Relaxed structures from a DFT study of C substituting for Si at the coincidence interface of B20 CoSi(001) with O-terminated α-quartz SiO2(0001)

They can include metastable forms and reference structures, such as a clean host or a free molecule. Learned potentials proposed many of the starting structures, and made any amorphous part.

A slab (CCo81O84Si115, net moment 18.3 μB), relaxed in r2SCAN with the first 53 atoms held:
281
Lattice="8.7644 0 0 -4.3822 17.5288 0 0 0 35.24" pbc="T T F"
Si 1.779 1.91 15.223
Si 1.935 6.838 15.227
Si 5.923 9.866 15.174
Si 1.665 12.05 15.224
Si -2.712 14.77 15.237
Si 5.79 0.029 15.268
Si 5.902 5.007 15.296
O 5.599 11.293 15.894
O 2.257 5.487 15.989
O 2.32 0.68 16.086
O -2.026 13.551 16.119
O 5.605 1.396 16.151
O 0.958 2.953 16.174
O -3.425 15.816 16.23
O 1.158 16.252 16.186
O 5.63 6.295 16.271
O 6.083 8.739 16.335
O 1.351 13.187 16.349
O 1.503 8 16.36
O 1.635 10.843 16.373
O 6.093 3.86 16.478
Si -2.283 12.115 17.011
Si 5.41 2.585 17.376
Si 5.689 7.503 17.513
Co 2.191 9.478 17.699
Si 1.246 11.928 17.727
Si 1.324 3.064 17.773
Si 1.353 16.142 17.834
Si -3.097 16.15 17.826
Co 2.169 0.791 17.932
Co 6.529 5.221 17.875
Co 2.159 5.287 17.875
Si 1.224 7.343 17.906
Co -2.199 9.685 18.043
Co 2.145 14.01 18.05
Co 6.538 0.801 18.093
Co -2.212 14.024 18.121
Si -0.047 0.686 18.599
Si -0.047 5.081 18.567
Si -0.059 9.455 18.641
Si 4.325 13.792 18.649
Co 3.506 2.916 18.703
Si 4.292 5.077 18.677
Si 4.324 9.534 18.676
Co -0.844 11.763 18.687
Si 4.316 0.619 18.761
Co 7.871 2.94 18.836
Co -0.959 7.318 18.767
Co 3.523 7.393 18.766
Si -0.055 13.936 18.759
Co 3.342 11.687 18.855
Co -0.933 16.084 18.909
Co 3.48 16.097 18.883
O 3.843 3.488 6.537
O -0.763 5.773 6.505
O 3.687 8.125 6.609
O -0.449 11.111 6.554
O -0.42 16.079 6.575
O 7.14 1.261 6.731
O 3.514 12.85 6.782
O 6.399 2.261 7.75
O 1.09 4.451 7.743
O 1.151 9.533 7.786
O 1.089 14.444 7.923
O 2.41 15.057 7.939
O 2.389 5.027 8.04
Si -0.181 5.532 7.992
Si 3.532 3.783 8.1
Si 3.533 8.797 8.069
O 2.458 10.096 8.08
Si -0.071 10.658 8.055
Si 3.47 13.757 8.113
Si -0.097 15.623 8.085
Si 7.652 1.361 8.266
O 4.859 14.468 8.528
O 0.304 1.996 8.611
O 4.87 9.465 8.671
O 0.433 6.811 8.757
O -1.31 9.95 8.803
O -1.329 14.915 8.845
O 2.896 2.531 8.913
O 4.76 4.418 8.933
O 7.417 4.906 8.922
O 0.471 11.817 9.037
O 0.451 16.808 9.04
O 3.005 7.64 9.073
O 7.364 0.18 9.314
O 2.988 12.825 9.345
Si 6.145 9.566 9.646
Si -2.711 14.601 9.601
Si 1.509 2.204 9.671
Si 6.117 4.527 9.794
Si 1.616 7.202 9.771
Si 1.659 12.229 10.035
Si 1.664 17.113 10.048
O 6.436 8.157 10.389
O -2.512 13.23 10.439
O 1.64 0.854 10.524
O 6.431 3.11 10.527
O 1.103 8.466 10.64
O 1.169 3.423 10.675
O -3.091 15.765 10.652
O 1.902 5.985 10.794
O 5.812 10.661 10.797
O 2.119 15.777 10.828
O 5.871 5.644 10.946
O 2.117 10.941 10.898
O 5.528 0.693 11.11
O 1.068 13.344 11.058
Si -2.835 12.092 11.518
Si -2.983 17.126 11.493
Si 1.474 4.68 11.625
Si 6.088 7.116 11.56
Si 1.508 9.652 11.632
Si 5.981 2.115 11.722
Si 1.545 14.668 11.844
O 4.735 7.597 12.312
O 4.554 12.427 12.311
O 0.131 10.048 12.374
O 4.411 17.276 12.367
O 4.736 2.749 12.518
O 0.104 4.939 12.452
O -1.69 17.078 12.46
O 2.693 4.411 12.645
O -1.654 12.007 12.64
O 0.275 15.27 12.623
O 7.24 1.892 12.718
O -1.483 7.052 12.668
O 2.622 9.186 12.697
O 2.722 14.288 12.89
Si 8.182 0.793 13.449
Si 3.84 8.402 13.371
Si -0.636 11.011 13.387
Si -0.648 16.325 13.415
Si 3.78 3.595 13.491
Si -0.537 6.009 13.468
Si 3.833 13.281 13.467
O 0.699 1.521 14.086
O 0.284 17.456 14.109
O 0.655 6.791 14.223
O 4.75 9.492 14.163
O 0.442 11.906 14.205
O 4.72 4.652 14.304
O 4.942 14.137 14.267
O -1.427 10.051 14.434
O 3.054 2.633 14.541
O 3.241 7.379 14.455
O 3.068 12.245 14.478
O -1.494 15.453 14.476
O 7.267 0.054 14.585
O 7.303 5.209 14.55
Co 1.252 2.033 20.023
Si 6.478 4.249 20.008
Si 2.148 4.278 20.018
Co 5.622 6.395 20.033
Si 2.137 8.648 20.031
Co 1.224 10.751 19.995
Co 5.622 2.05 20.084
Co 1.26 6.407 20.053
Si 6.485 8.628 20.071
Co 5.625 10.805 20.12
Si -2.288 12.988 20.098
Si 2.109 13.035 20.116
Co -3.17 15.18 20.121
Si -2.28 17.413 20.115
Si 2.13 17.414 20.124
Co 1.238 15.19 20.169
Si 3.478 2.074 20.884
Si 7.875 2.071 20.901
Co 4.375 4.194 20.946
Si -0.888 6.44 20.859
Si 3.492 6.447 20.876
Si -0.912 10.829 20.865
Si 3.489 10.824 20.915
Si 3.486 15.204 20.945
Co 0.023 4.189 20.964
Co 0.01 8.589 20.97
Co 4.387 8.581 20.979
Co 0.009 12.945 21.001
Co 4.36 12.949 21.037
Si -0.918 15.202 20.966
Co 0.008 17.352 21.039
Co 4.374 17.357 21.033
Co 2.182 5.113 22.219
Co 6.568 5.113 22.181
Co -2.21 9.5 22.233
Co 2.184 9.523 22.216
Co 2.163 0.76 22.251
Co 6.569 0.762 22.265
Si 1.31 2.885 22.301
Si 5.667 2.889 22.291
Si 1.314 7.248 22.266
Si 5.697 7.249 22.278
Si 1.292 11.634 22.317
Si 5.701 11.642 22.338
Co -2.222 13.878 22.269
Co 2.19 13.884 22.284
Si -3.099 16.02 22.342
Si 1.29 16.032 22.37
Si -0.07 5.084 23.084
Si 4.316 5.067 23.09
Co -0.935 7.312 23.128
Co 3.455 7.299 23.131
Si 4.33 9.449 23.124
Si -0.087 9.47 23.101
Si -0.078 13.841 23.13
Si -0.078 0.701 23.164
Si 4.275 0.689 23.171
Co 3.444 2.924 23.169
Co 7.789 2.954 23.151
Co -0.934 11.682 23.187
Co 3.419 11.71 23.201
Si 4.322 13.831 23.174
Co -0.976 16.105 23.176
Co 3.409 16.081 23.199
Co 5.606 2.003 24.418
Co 1.254 6.375 24.405
Co 5.639 6.372 24.412
Si 2.163 8.603 24.44
Co 1.288 10.719 24.422
Co 1.245 2.028 24.453
Si 2.127 4.236 24.489
Si 6.513 4.26 24.524
Si 6.529 8.614 24.508
Co 5.639 10.756 24.473
Co 1.295 15.128 24.473
Co -3.169 15.157 24.492
Si -2.248 12.995 24.573
Si -2.293 17.381 24.607
Si 2.103 17.368 24.631
Si 2.141 12.966 24.663
Si -0.959 15.15 25.183
Si 3.473 2.067 25.343
Si 7.877 2.098 25.292
Co -0.004 4.234 25.328
Co 4.38 4.214 25.337
Si 3.532 6.435 25.311
Si -0.866 6.455 25.308
Co 4.406 8.541 25.343
Co 0.01 8.598 25.291
Co -0.042 13.039 25.32
Co 4.299 17.395 25.346
Si 3.52 10.826 25.365
Si -0.777 10.86 25.434
Co 4.404 12.949 25.424
Si 3.508 15.146 25.382
Co -0.032 17.344 25.45
Co 2.251 9.432 26.548
Co 6.488 0.978 26.637
Co 2.18 5.15 26.578
Co 6.565 5.195 26.614
Si 1.318 7.329 26.619
Co -2.158 9.5 26.61
Co 2.145 0.782 26.702
Co 1.164 11.505 26.84
Co -2.191 13.892 26.783
Si 1.26 2.959 26.882
Si 5.675 7.288 26.942
Si 5.752 11.58 26.903
Co 2.2 13.727 26.88
Si 5.634 3.067 26.993
Co 0.219 15.155 27.021
Co 2.241 16.237 26.961
Co -3.859 16.04 27.281
Si -0.099 0.848 27.425
Co 7.843 3.003 27.443
Si -1.578 16.299 27.402
Si 4.378 0.878 27.508
Co 3.441 3.006 27.473
Si 4.313 5.157 27.525
Co -0.824 7.349 27.488
Co 3.423 7.293 27.489
Si 4.387 9.415 27.534
Si -0.03 9.501 27.525
Co 3.509 11.549 27.523
Si -0.068 5.087 27.584
Si -0.236 13.046 27.61
Si 4.506 13.565 27.718
C 3.346 15.05 27.721
Si 1.59 6.362 28.743
Si 1.958 10.388 28.735

A slab (CCo81O84Si115, net moment 16.2 μB), relaxed in r2SCAN with the first 53 atoms held:
281
Lattice="8.7644 0 0 -4.3822 17.5288 0 0 0 35.24" pbc="T T F"
Si 1.779 1.91 15.223
Si 1.935 6.838 15.227
Si 5.923 9.866 15.174
Si 1.665 12.05 15.224
Si -2.712 14.77 15.237
Si 5.79 0.029 15.268
Si 5.902 5.007 15.296
O 5.599 11.293 15.894
O 2.257 5.487 15.989
O 2.32 0.68 16.086
O -2.026 13.551 16.119
O 5.605 1.396 16.151
O 0.958 2.953 16.174
O -3.425 15.816 16.23
O 1.158 16.252 16.186
O 5.63 6.295 16.271
O 6.083 8.739 16.335
O 1.351 13.187 16.349
O 1.503 8 16.36
O 1.635 10.843 16.373
O 6.093 3.86 16.478
Si -2.283 12.115 17.011
Si 5.41 2.585 17.376
Si 5.689 7.503 17.513
Co 2.191 9.478 17.699
Si 1.246 11.928 17.727
Si 1.324 3.064 17.773
Si 1.353 16.142 17.834
Si -3.097 16.15 17.826
Co 2.169 0.791 17.932
Co 6.529 5.221 17.875
Co 2.159 5.287 17.875
Si 1.224 7.343 17.906
Co -2.199 9.685 18.043
Co 2.145 14.01 18.05
Co 6.538 0.801 18.093
Co -2.212 14.024 18.121
Si -0.047 0.686 18.599
Si -0.047 5.081 18.567
Si -0.059 9.455 18.641
Si 4.325 13.792 18.649
Co 3.506 2.916 18.703
Si 4.292 5.077 18.677
Si 4.324 9.534 18.676
Co -0.844 11.763 18.687
Si 4.316 0.619 18.761
Co 7.871 2.94 18.836
Co -0.959 7.318 18.767
Co 3.523 7.393 18.766
Si -0.055 13.936 18.759
Co 3.342 11.687 18.855
Co -0.933 16.084 18.909
Co 3.48 16.097 18.883
O 3.844 3.493 6.537
O -0.764 5.772 6.506
O 3.69 8.118 6.612
O -0.444 11.118 6.559
O -0.388 16.166 6.603
O 7.132 1.282 6.725
O 3.473 12.946 6.713
O 6.388 2.272 7.751
O 1.082 4.446 7.752
O 1.142 9.524 7.784
O 2.361 15.032 7.897
O 2.382 5.024 8.037
Si -0.188 5.531 7.994
O 1.044 14.42 8.015
Si 3.526 3.782 8.101
Si 3.526 8.79 8.071
O 2.449 10.086 8.075
Si -0.078 10.65 8.059
Si 3.445 13.761 8.104
Si -0.113 15.637 8.098
Si 7.638 1.365 8.263
O 4.834 14.46 8.537
O 0.288 1.996 8.62
O 4.857 9.467 8.678
O 0.426 6.81 8.76
O -1.323 9.94 8.793
O -1.357 14.915 8.827
O 2.885 2.529 8.908
O 4.752 4.414 8.938
O 7.409 4.907 8.923
O 3.001 7.633 9.075
O 0.46 11.797 9.055
O 0.419 16.818 9.069
O 7.344 0.174 9.297
O 2.98 12.817 9.333
Si 6.138 9.562 9.647
Si -2.727 14.597 9.599
Si 1.502 2.199 9.671
Si 6.111 4.524 9.796
Si 1.611 7.198 9.774
Si 1.658 12.223 10.035
Si 1.654 17.113 10.053
O 6.429 8.151 10.386
O -2.518 13.226 10.434
O 1.639 0.844 10.516
O 6.429 3.106 10.527
O 1.101 8.462 10.644
O 1.168 3.413 10.684
O -3.1 15.758 10.658
O 1.896 5.978 10.792
O 5.814 10.656 10.8
O 2.117 15.768 10.815
O 2.127 10.935 10.896
O 5.866 5.639 10.951
O 5.539 0.689 11.128
O 1.073 13.334 11.066
Si -2.837 12.09 11.517
Si -2.987 17.123 11.492
Si 1.471 4.674 11.627
Si 6.084 7.113 11.561
Si 1.509 9.651 11.632
Si 5.984 2.118 11.729
Si 1.546 14.665 11.841
O 4.734 7.596 12.314
O 4.552 12.428 12.31
O 0.132 10.054 12.37
O 4.405 17.282 12.362
O 4.735 2.751 12.519
O 0.102 4.936 12.454
O -1.696 17.076 12.461
O 2.692 4.413 12.648
O -1.656 12.009 12.641
O 0.275 15.274 12.616
O 7.242 1.903 12.727
O -1.482 7.051 12.666
O 2.618 9.183 12.702
O 2.723 14.293 12.889
Si 8.181 0.797 13.449
Si 3.84 8.401 13.373
Si -0.637 11.013 13.386
Si -0.649 16.324 13.413
Si 3.779 3.597 13.492
Si -0.538 6.008 13.468
Si 3.832 13.283 13.465
O 0.701 1.519 14.086
O 0.284 17.454 14.11
O 0.655 6.79 14.222
O 4.749 9.493 14.164
O 0.44 11.907 14.206
O 4.719 4.654 14.304
O 4.941 14.137 14.266
O -1.429 10.051 14.431
O 3.054 2.634 14.542
O 3.242 7.378 14.458
O 3.066 12.247 14.476
O -1.493 15.45 14.475
O 7.267 0.055 14.584
O 7.303 5.21 14.551
Co 1.251 2.031 20.027
Si 6.477 4.247 20.011
Si 2.148 4.276 20.02
Co 5.62 6.393 20.036
Si 2.136 8.647 20.028
Co 1.223 10.751 19.991
Co 5.622 2.048 20.091
Co 1.256 6.404 20.055
Si 6.48 8.624 20.068
Co 5.623 10.805 20.114
Si -2.291 12.988 20.091
Si 2.108 13.037 20.112
Co -3.17 15.183 20.119
Si -2.278 17.416 20.116
Si 2.131 17.416 20.129
Co 1.239 15.193 20.169
Si 3.479 2.077 20.888
Si 7.874 2.072 20.908
Si -0.892 6.436 20.86
Si 3.491 6.446 20.877
Si -0.915 10.826 20.856
Si 3.486 10.822 20.911
Si 3.486 15.209 20.948
Co 0.025 4.188 20.968
Co 4.376 4.191 20.952
Co 0.009 8.583 20.965
Co 4.383 8.579 20.976
Co 0.007 12.947 20.993
Co 4.357 12.951 21.031
Si -0.914 15.205 20.966
Co 4.377 17.361 21.037
Co 0.008 17.354 21.05
Co 2.179 5.114 22.219
Co 6.566 5.111 22.186
Co -2.214 9.494 22.225
Co 2.179 9.522 22.213
Co 2.175 0.762 22.256
Co 6.569 0.76 22.276
Si 1.307 2.882 22.311
Si 5.669 2.887 22.305
Si 1.31 7.247 22.268
Si 5.694 7.247 22.278
Si 1.29 11.632 22.302
Si 5.693 11.635 22.323
Co -2.224 13.877 22.254
Co 2.185 13.883 22.28
Si -3.088 16.029 22.332
Si 1.296 16.032 22.377
Si -0.071 5.083 23.089
Si 4.313 5.071 23.093
Co -0.939 7.313 23.131
Co 3.45 7.303 23.133
Si 4.328 9.445 23.119
Si -0.088 9.464 23.09
Si -0.084 13.839 23.123
Si -0.077 0.699 23.175
Si 4.283 0.691 23.195
Co 3.438 2.926 23.178
Co 7.799 2.952 23.161
Co -0.936 11.674 23.159
Co 3.412 11.706 23.192
Si 4.314 13.836 23.162
Co -0.964 16.108 23.181
Co 3.41 16.083 23.209
Co 5.607 2.013 24.431
Co 1.247 6.383 24.409
Co 5.637 6.379 24.415
Si 2.155 8.614 24.439
Co 1.275 10.73 24.414
Co -3.147 15.164 24.448
Co 1.252 2.016 24.47
Si 2.123 4.24 24.499
Si 6.511 4.259 24.528
Si 6.516 8.613 24.508
Co 5.632 10.757 24.463
Si -2.265 12.994 24.506
Co 1.28 15.112 24.475
Si 2.116 12.965 24.64
Si -2.271 17.376 24.637
Si 2.095 17.348 24.671
Si -0.92 15.157 25.212
Si 7.873 2.087 25.307
Co -0.005 4.232 25.335
Co 4.375 4.236 25.333
Si 3.524 6.447 25.311
Si -0.868 6.462 25.313
Co -0.001 8.617 25.294
Co 4.391 8.551 25.343
Si 3.505 10.829 25.347
Co -0.088 13.011 25.302
Si 3.477 2.072 25.351
Si -0.816 10.84 25.365
Co 4.403 12.93 25.376
Si 3.572 15.15 25.391
Co 4.32 17.389 25.35
Co -0.053 17.331 25.479
Co 2.231 9.468 26.547
Co 2.169 5.169 26.582
Co 6.563 5.207 26.617
Si 1.314 7.347 26.61
Co -2.173 9.507 26.609
Co -2.312 13.92 26.645
Co 6.486 0.966 26.667
Co 2.178 0.777 26.751
Co 2.299 13.803 26.78
Si 1.255 2.948 26.901
Si 5.668 7.303 26.944
Co 1.149 11.573 26.869
Si 5.702 11.604 26.913
Si 5.638 3.083 26.973
Co 2.532 16.286 27.024
Co 0.035 14.676 27.197
Co -3.733 16.023 27.272
Co 7.842 2.988 27.445
Si -1.502 16.227 27.394
Si -0.114 0.792 27.451
Si 4.384 0.976 27.503
Co 3.435 3.05 27.455
Si 4.31 5.184 27.519
Co 3.411 7.319 27.492
Co -0.825 7.362 27.498
Si 4.371 9.446 27.527
Si -0.017 9.517 27.524
Co 3.486 11.607 27.49
Si -0.732 12.579 27.52
Si -0.077 5.078 27.588
Si 4.395 13.736 27.617
C 1.559 15.118 27.837
Si 1.541 6.398 28.739
Si 1.998 10.399 28.732

A slab (CCo81O84Si115, net moment 19.2 μB), relaxed in r2SCAN with the first 53 atoms held:
281
Lattice="8.7644 0 0 -4.3822 17.5288 0 0 0 35.24" pbc="T T F"
Si 1.779 1.91 15.223
Si 1.935 6.838 15.227
Si 5.923 9.866 15.174
Si 1.665 12.05 15.224
Si -2.712 14.77 15.237
Si 5.79 0.029 15.268
Si 5.902 5.007 15.296
O 5.599 11.293 15.894
O 2.257 5.487 15.989
O 2.32 0.68 16.086
O -2.026 13.551 16.119
O 5.605 1.396 16.151
O 0.958 2.953 16.174
O -3.425 15.816 16.23
O 1.158 16.252 16.186
O 5.63 6.295 16.271
O 6.083 8.739 16.335
O 1.351 13.187 16.349
O 1.503 8 16.36
O 1.635 10.843 16.373
O 6.093 3.86 16.478
Si -2.283 12.115 17.011
Si 5.41 2.585 17.376
Si 5.689 7.503 17.513
Co 2.191 9.478 17.699
Si 1.246 11.928 17.727
Si 1.324 3.064 17.773
Si 1.353 16.142 17.834
Si -3.097 16.15 17.826
Co 2.169 0.791 17.932
Co 6.529 5.221 17.875
Co 2.159 5.287 17.875
Si 1.224 7.343 17.906
Co -2.199 9.685 18.043
Co 2.145 14.01 18.05
Co 6.538 0.801 18.093
Co -2.212 14.024 18.121
Si -0.047 0.686 18.599
Si -0.047 5.081 18.567
Si -0.059 9.455 18.641
Si 4.325 13.792 18.649
Co 3.506 2.916 18.703
Si 4.292 5.077 18.677
Si 4.324 9.534 18.676
Co -0.844 11.763 18.687
Si 4.316 0.619 18.761
Co 7.871 2.94 18.836
Co -0.959 7.318 18.767
Co 3.523 7.393 18.766
Si -0.055 13.936 18.759
Co 3.342 11.687 18.855
Co -0.933 16.084 18.909
Co 3.48 16.097 18.883
O 3.848 3.493 6.539
O -0.76 5.777 6.505
O 3.689 8.132 6.608
O -0.45 11.115 6.557
O -0.419 16.078 6.574
O 7.136 1.27 6.733
O 3.517 12.852 6.783
O 1.087 4.452 7.748
O 6.391 2.264 7.756
O 1.148 9.535 7.789
O 1.084 14.444 7.924
O 2.405 15.057 7.936
O 2.387 5.029 8.037
Si -0.184 5.535 7.993
Si 3.531 3.785 8.101
Si 3.531 8.801 8.07
O 2.455 10.098 8.081
Si -0.075 10.661 8.057
Si 3.466 13.76 8.114
Si -0.1 15.625 8.087
Si 7.647 1.365 8.269
O 4.853 14.473 8.534
O 0.296 2.004 8.616
O 4.866 9.469 8.676
O 0.429 6.812 8.761
O -1.314 9.953 8.804
O -1.334 14.919 8.845
O 2.891 2.533 8.91
O 4.755 4.418 8.94
O 7.412 4.908 8.921
O 0.468 11.818 9.041
O 0.449 16.808 9.043
O 3.003 7.641 9.069
O 7.362 0.18 9.313
O 2.985 12.825 9.345
Si 6.142 9.568 9.649
Si -2.714 14.602 9.604
Si 1.506 2.204 9.672
Si 6.115 4.529 9.796
Si 1.616 7.201 9.772
Si 1.658 12.229 10.036
Si 1.663 17.113 10.049
O 6.436 8.158 10.389
O -2.513 13.228 10.436
O 1.639 0.848 10.516
O 6.432 3.111 10.528
O 1.105 8.462 10.646
O 1.172 3.417 10.685
O -3.091 15.761 10.662
O 1.906 5.98 10.789
O 5.81 10.66 10.802
O 2.12 15.777 10.828
O 5.871 5.646 10.948
O 2.117 10.94 10.897
O 5.529 0.694 11.111
O 1.069 13.344 11.061
Si -2.838 12.093 11.519
Si -2.985 17.128 11.494
Si 1.472 4.681 11.627
Si 6.085 7.119 11.561
Si 1.506 9.653 11.634
Si 5.978 2.118 11.723
Si 1.544 14.67 11.845
O 4.73 7.601 12.308
O 4.551 12.433 12.309
O 0.1 4.947 12.445
O 0.128 10.052 12.37
O 4.407 17.283 12.364
O 4.728 2.753 12.511
O -1.695 17.084 12.464
O -1.658 12.01 12.643
O 0.27 15.274 12.618
O 7.233 1.896 12.724
O 2.686 4.417 12.655
O -1.488 7.057 12.673
O 2.617 9.19 12.704
O 2.717 14.291 12.895
Si 8.179 0.797 13.449
Si 3.838 8.404 13.372
Si -0.638 11.013 13.387
Si -0.651 16.327 13.415
Si 3.778 3.597 13.491
Si -0.54 6.012 13.468
Si 3.831 13.284 13.467
O 0.698 1.523 14.086
O 0.285 17.456 14.109
O 0.655 6.791 14.223
O 4.75 9.493 14.163
O 0.442 11.906 14.204
O 4.721 4.652 14.303
O 4.941 14.138 14.267
O -1.427 10.052 14.433
O 3.055 2.632 14.541
O 3.241 7.379 14.455
O 3.068 12.245 14.478
O -1.494 15.453 14.475
O 7.267 0.054 14.586
O 7.304 5.21 14.551
Co 1.253 2.043 20.022
Si 6.477 4.249 20.01
Si 2.145 4.279 20.018
Co 5.618 6.392 20.04
Si 2.133 8.648 20.029
Co 1.223 10.751 19.996
Co 5.619 2.052 20.076
Co 1.253 6.405 20.058
Si 6.479 8.624 20.068
Co 5.622 10.802 20.118
Si -2.289 12.989 20.099
Si 2.108 13.037 20.119
Co -3.162 15.183 20.116
Si -2.288 17.411 20.104
Si 2.138 17.418 20.13
Co 1.239 15.195 20.171
Si 3.475 2.083 20.878
Si 7.877 2.063 20.9
Si -0.896 6.437 20.863
Si 3.488 6.449 20.881
Si -0.915 10.827 20.852
Si 3.485 10.822 20.911
Si 3.496 15.207 20.947
Co 0.017 4.19 20.97
Co 4.374 4.198 20.95
Co 0.002 8.581 20.968
Co 4.388 8.578 20.983
Co -0.005 12.946 21.002
Co 4.359 12.947 21.028
Si -0.919 15.2 20.97
Co 0.002 17.345 21.046
Co 4.386 17.362 21.013
Co 2.176 0.749 22.236
Co 2.173 5.12 22.221
Co 6.564 5.109 22.188
Co -2.21 9.509 22.233
Co 2.174 9.52 22.217
Co 6.557 0.773 22.268
Si 1.31 2.887 22.296
Si 5.668 2.889 22.289
Si 1.304 7.248 22.276
Si 5.686 7.242 22.291
Si 1.293 11.641 22.297
Si 5.689 11.641 22.328
Co -2.21 13.878 22.285
Co 2.195 13.878 22.279
Si -3.079 16.021 22.333
Si 1.3 16.033 22.37
Si -0.083 0.69 23.149
Si 4.288 0.724 23.137
Si -0.076 5.082 23.095
Si 4.309 5.075 23.099
Co -0.949 7.306 23.141
Co 3.445 7.3 23.145
Si 4.314 9.444 23.124
Si -0.092 9.452 23.1
Si -0.087 13.838 23.139
Co 3.44 2.944 23.158
Co 7.789 2.951 23.165
Co -0.952 11.662 23.191
Co 3.42 11.701 23.183
Si 4.336 13.838 23.153
Co -0.956 16.108 23.234
Co 3.441 16.074 23.198
Co 1.211 2.027 24.438
Co 5.628 2.014 24.439
Co 1.241 6.377 24.422
Co 5.628 6.37 24.437
Si 2.149 8.618 24.446
Co 1.259 10.74 24.395
Si 2.116 4.243 24.5
Si 6.505 4.256 24.534
Si 6.516 8.606 24.529
Co 5.634 10.733 24.456
Si -2.232 12.998 24.546
Co 1.214 15.133 24.469
Co -3.105 15.164 24.494
Si 2.137 12.972 24.594
Si -2.307 17.389 24.58
Si 2.102 17.36 24.582
Si 7.854 2.048 25.316
Si 3.485 2.083 25.315
Co -0.025 4.214 25.345
Si -0.88 6.445 25.331
Si 3.518 6.442 25.329
Co -0.009 8.599 25.295
Co -0.024 12.956 25.289
Si 3.544 15.165 25.291
Co -0.039 17.407 25.322
Co 4.373 4.216 25.355
Co 4.386 8.565 25.366
Si -0.804 10.836 25.436
Si 3.514 10.853 25.359
Co 4.415 12.967 25.362
Co 4.293 17.335 25.369
Si -0.86 15.231 25.501
Co 2.197 9.503 26.544
Co 6.492 0.795 26.649
Co 2.105 0.86 26.627
Co 2.17 5.152 26.608
Co 6.55 5.17 26.632
Si 1.311 7.355 26.614
Co -2.186 9.518 26.634
Co -2.201 13.81 26.692
Co 2.273 13.938 26.663
Si 1.258 2.985 26.867
Si 5.63 2.953 26.935
Co 1.137 11.634 26.888
Si 5.715 11.625 26.902
Si 5.657 7.286 26.955
Co 0.924 16.02 27.034
Co -3.37 16.129 27.259
Si 0.084 13.677 27.446
Si 4.227 0.645 27.548
Si -0.079 0.819 27.474
Co 7.823 2.938 27.459
Co 3.46 2.957 27.481
Si 4.312 5.139 27.539
Co -0.83 7.349 27.51
Co 3.401 7.322 27.503
Si -0.031 9.51 27.527
Si 4.332 9.488 27.535
Co 3.465 11.695 27.485
Si 4.441 13.836 27.539
Si 3.114 16.218 27.468
Si -0.107 5.048 27.604
C -1.883 17.142 27.885
Co -1.086 15.588 28.001
Si 1.462 6.422 28.746
Si 2.064 10.387 28.743
